Relaxed structures: I41/a SrZnF4(101) on P-3m1 MgAl2C2(10-11)

2 cells of SrZnF4(101) on 3 of MgAl2C2(10-11), with [1-1-1] along [2-1-1-3]; the film is strained by −2.1% and −3.8% in the plane and +3.4% along its normal. The learned potential PET-MAD placed the film on the substrate, for up to three pairs of terminations. DFT then relaxed up to 6 Å on each side of the interface, with the rest of the substrate held and the rest of the film rigid, and the same atoms of each slab alone.

The interface (42 Al, 42 C, 64 F, 21 Mg, 16 Sr and 16 Zn atoms), relaxed in r2SCAN+rVV10:
201
Lattice="1.6831 6.4559 0 -10.0986 0 0 0 0 51.2" pbc="T T F"
Al -6.735 2.27 6.746
Al -3.369 2.27 6.746
Al -0.003 2.27 6.746
C -8.417 3.175 7.186
C -5.051 3.175 7.186
C -1.684 3.175 7.186
Mg -6.73 5.127 7.322
Mg -3.364 5.127 7.322
Mg 0.002 5.127 7.322
C -6.734 0.401 7.56
C -3.368 0.401 7.56
C -0.001 0.401 7.56
Al -8.418 1.175 8.27
Al -5.052 1.175 8.27
Al -1.686 1.175 8.27
Al -8.416 3.653 9.146
Al -5.05 3.653 9.146
Al -1.683 3.653 9.146
C -6.732 4.504 9.825
C -3.366 4.504 9.825
C 0 4.504 9.825
Mg -8.417 6.33 10.031
Mg -5.051 6.33 10.031
Mg -1.684 6.33 10.031
C -8.415 1.69 10.203
C -5.049 1.69 10.203
C -1.683 1.69 10.203
Al -6.733 2.558 10.826
Al -3.367 2.558 10.826
Al 0 2.558 10.826
Al -6.732 4.968 11.783
Al -3.366 4.968 11.783
Al 0 4.968 11.783
C -8.415 5.821 12.44
C -5.049 5.821 12.44
C -1.683 5.821 12.44
Mg -8.415 1.19 12.606
Mg -5.049 1.19 12.606
Mg -1.683 1.19 12.606
C -6.732 3.015 12.771
C -3.366 3.015 12.771
C 0 3.015 12.771
Al -8.415 3.869 13.428
Al -5.049 3.869 13.428
Al -1.683 3.869 13.428
Al -8.415 6.285 14.384
Al -5.049 6.285 14.384
Al -1.683 6.285 14.384
C -8.415 0.682 15.041
C -5.049 0.682 15.041
C -1.683 0.682 15.041
Mg -6.732 2.507 15.207
Mg -3.366 2.507 15.207
Mg 0 2.507 15.207
C -8.415 4.332 15.372
C -5.049 4.332 15.372
C -1.683 4.332 15.372
Al -6.732 5.185 16.029
Al -3.366 5.185 16.029
Al 0 5.185 16.029
Al -8.415 1.145 16.985
Al -5.049 1.145 16.985
Al -1.683 1.145 16.985
C -6.732 1.998 17.642
C -3.366 1.998 17.642
C 0 1.998 17.642
Mg -8.415 3.823 17.808
Mg -5.049 3.823 17.808
Mg -1.683 3.823 17.808
C -6.732 5.648 17.973
C -3.366 5.648 17.973
C 0 5.648 17.973
Al -6.722 0.046 18.628
Al -3.366 0.048 18.634
Al -0.011 0.054 18.628
Al -6.737 2.441 19.589
Al -3.361 2.459 19.596
Al 0.01 2.454 19.608
C -8.397 3.34 20.23
C -5.075 3.317 20.23
C -1.667 3.283 20.269
Mg -6.751 5.124 20.306
Mg -3.37 5.145 20.433
Mg 0.018 5.146 20.409
C -6.717 0.501 20.579
C -3.36 0.521 20.572
C -0.008 0.491 20.6
Al -8.402 1.316 21.254
Al -1.709 1.344 21.292
Al -5.022 1.367 21.257
Al -8.443 3.756 22.19
Al -5.09 3.81 22.157
Al -1.672 3.84 22.177
C -3.384 4.653 22.736
C 0.012 4.608 22.917
C -6.756 4.558 22.995
C -8.465 1.821 23.134
Mg -8.391 6.349 23.054
Mg -4.785 6.399 23.052
C -5.057 1.848 23.22
Mg -1.766 6.248 23.248
C -1.736 1.914 23.286
Al -3.451 2.916 23.746
Al -6.81 2.578 23.803
Al 0.032 2.744 23.779
Zn -6.395 5.107 24.812
Zn -1.781 1.182 25.122
F -0.076 0.028 25.152
F -4.867 6.301 25.163
F -1.524 6.153 25.332
F -3.725 3.344 25.45
F 0.018 2.599 25.627
F -6.963 2.666 25.595
Sr -4.965 1.301 26.319
Sr 0.91 4.609 26.443
F -6.782 5.19 26.688
F -2.367 1.768 26.881
Sr -8.794 1.045 27.516
Sr -2.925 4.157 27.634
F -5.072 3.165 27.825
F 0.884 6.419 27.884
F -8.136 3.274 28.135
F -2.278 6.425 28.116
F -6.509 0.866 28.206
F -0.624 4.138 28.258
Zn -2.311 0.691 28.835
Zn -6.474 3.959 28.85
F -6.783 5.779 29.309
F -2.56 2.514 29.386
F 0.154 1.699 29.622
F -4.139 4.915 29.636
Zn -6.143 0.331 30.032
Zn -0.24 3.522 30.065
F -6.172 3.068 30.539
F -0.281 6.296 30.539
F -4.512 0.855 30.906
F -8.72 4.083 30.906
Sr -3.855 3.151 31.334
Sr -8.063 6.379 31.334
F -7.439 0.701 31.39
F -1.548 3.929 31.39
F 0.261 2.014 32.572
Sr -7.528 2.787 32.634
F -3.947 5.242 32.572
Sr -1.637 6.014 32.634
F -2.659 1.854 33.057
F -6.866 5.082 33.057
F -5.208 2.868 33.431
F 0.683 6.096 33.431
Zn -1.036 2.381 33.931
Zn -5.244 5.609 33.931
F -7.209 1.014 34.326
F -1.318 4.242 34.326
F -4.486 0.218 34.721
F -8.694 3.446 34.721
Zn -4.769 2.077 35.119
Zn 1.122 5.305 35.119
F -0.594 1.592 35.62
F -4.802 4.819 35.62
F -3.143 2.606 35.987
F -7.35 5.834 35.987
Sr -8.377 1.674 36.414
Sr -2.486 4.902 36.414
F -6.07 2.452 36.471
F -0.179 5.68 36.471
F -4.26 0.537 37.653
Sr -1.95 1.31 37.715
F -8.468 3.765 37.653
Sr -6.158 4.538 37.715
F -7.18 0.377 38.138
F -1.289 3.605 38.138
F -9.729 1.391 38.512
F -3.839 4.619 38.512
Zn -5.557 0.904 39.012
Zn 0.333 4.132 39.012
F -5.813 2.764 39.34
F 0.078 5.992 39.34
F -3.062 2.037 39.781
F -7.27 5.265 39.781
Zn -8.998 0.717 40.147
Zn -3.107 3.945 40.147
F -9.127 3.133 40.582
F -3.236 6.361 40.582
F -7.284 1.093 40.901
F -1.393 4.321 40.901
Sr -2.65 0.279 41.421
Sr -6.858 3.507 41.421
F -0.255 0.81 41.566
F -4.463 4.038 41.566
F -2.481 2.478 42.565
F -6.689 5.705 42.565
Sr -0.216 2.983 42.826
Sr -4.424 6.211 42.826
F -6.018 2.166 43.195
F -0.127 5.394 43.195
F -3.998 0.653 43.497
Zn -4.163 2.628 43.517
F -8.206 3.881 43.497
Zn -8.371 5.856 43.517
F 0.114 1.084 44.31
F -4.094 4.312 44.31

The strained slab of I41/a SrZnF4(101) alone (64 F, 16 Sr and 16 Zn atoms), relaxed in r2SCAN+rVV10:
96
Lattice="1.6831 6.4559 0 -10.0986 0 0 0 0 33.6" pbc="T T F"
F 0.062 6.179 6.921
F -5.546 3.146 7.082
Zn -2.201 1.008 8.095
Zn -6.518 4.243 8.209
F -0.696 2.254 8.402
F -7.856 2.607 8.432
F -2.137 5.846 8.443
F -7.886 5.493 8.499
Sr -5.656 1.279 8.628
F -3.452 2.297 8.62
Sr 0.059 4.475 8.637
F -5.22 5.718 8.743
F -1.591 0.237 9.91
Sr -9.236 0.996 9.916
F -5.776 3.431 9.971
Sr -3.469 4.326 9.988
F -4.73 0.303 10.73
F -8.973 3.489 10.68
F -1.23 4.603 10.928
F -7.111 1.41 10.976
Zn -2.893 0.416 11.419
Zn -7.158 3.587 11.431
F -2.948 2.367 11.51
F -7.191 5.542 11.482
F -0.103 1.636 12.076
F -4.33 4.899 12.141
Zn -0.287 3.551 12.336
Zn -6.165 0.363 12.356
F -6.165 2.957 12.938
F -0.275 6.185 12.938
F -4.506 0.744 13.305
F -8.714 3.972 13.305
Sr -3.849 3.04 13.733
Sr -8.057 6.268 13.733
F -7.433 0.589 13.789
F -1.542 3.817 13.789
F 0.267 1.902 14.972
Sr -7.522 2.675 15.033
F -3.941 5.13 14.972
Sr -1.631 5.903 15.033
F -2.652 1.742 15.457
F -6.86 4.97 15.457
F -5.202 2.756 15.83
F 0.689 5.984 15.83
Zn -1.03 2.27 16.33
Zn -5.238 5.498 16.33
F -7.203 0.902 16.725
F -1.312 4.13 16.725
F -4.48 0.106 17.12
F -8.688 3.334 17.12
Zn -4.763 1.965 17.518
Zn 1.127 5.193 17.518
F -0.588 1.48 18.019
F -4.796 4.708 18.019
F -3.137 2.495 18.386
F -7.344 5.723 18.386
Sr -8.37 1.563 18.813
Sr -2.48 4.791 18.813
F -6.064 2.34 18.87
F -0.173 5.568 18.87
F -4.254 0.425 20.052
Sr -1.944 1.198 20.114
F -8.462 3.653 20.052
Sr -6.152 4.426 20.114
F -7.174 0.265 20.537
F -1.283 3.493 20.537
F -9.724 1.279 20.911
F -3.833 4.507 20.911
Zn -5.551 0.793 21.411
Zn 0.339 4.021 21.411
F -5.807 2.653 21.739
F 0.084 5.881 21.739
F -3.056 1.925 22.18
F -7.264 5.153 22.18
Zn -8.992 0.606 22.546
Zn -3.101 3.834 22.546
F -9.121 3.022 22.981
F -3.23 6.25 22.981
F -7.278 0.981 23.301
F -1.387 4.209 23.301
Sr -2.644 0.168 23.82
Sr -6.852 3.396 23.82
F -0.249 0.699 23.965
F -4.457 3.927 23.965
F -2.475 2.366 24.964
F -6.683 5.594 24.964
Sr -0.21 2.871 25.225
Sr -4.418 6.099 25.225
F -6.011 2.054 25.594
F -0.121 5.282 25.594
F -3.992 0.541 25.896
Zn -4.157 2.516 25.916
F -8.2 3.769 25.896
Zn -8.365 5.744 25.916
F 0.12 0.973 26.709
F -4.088 4.201 26.709
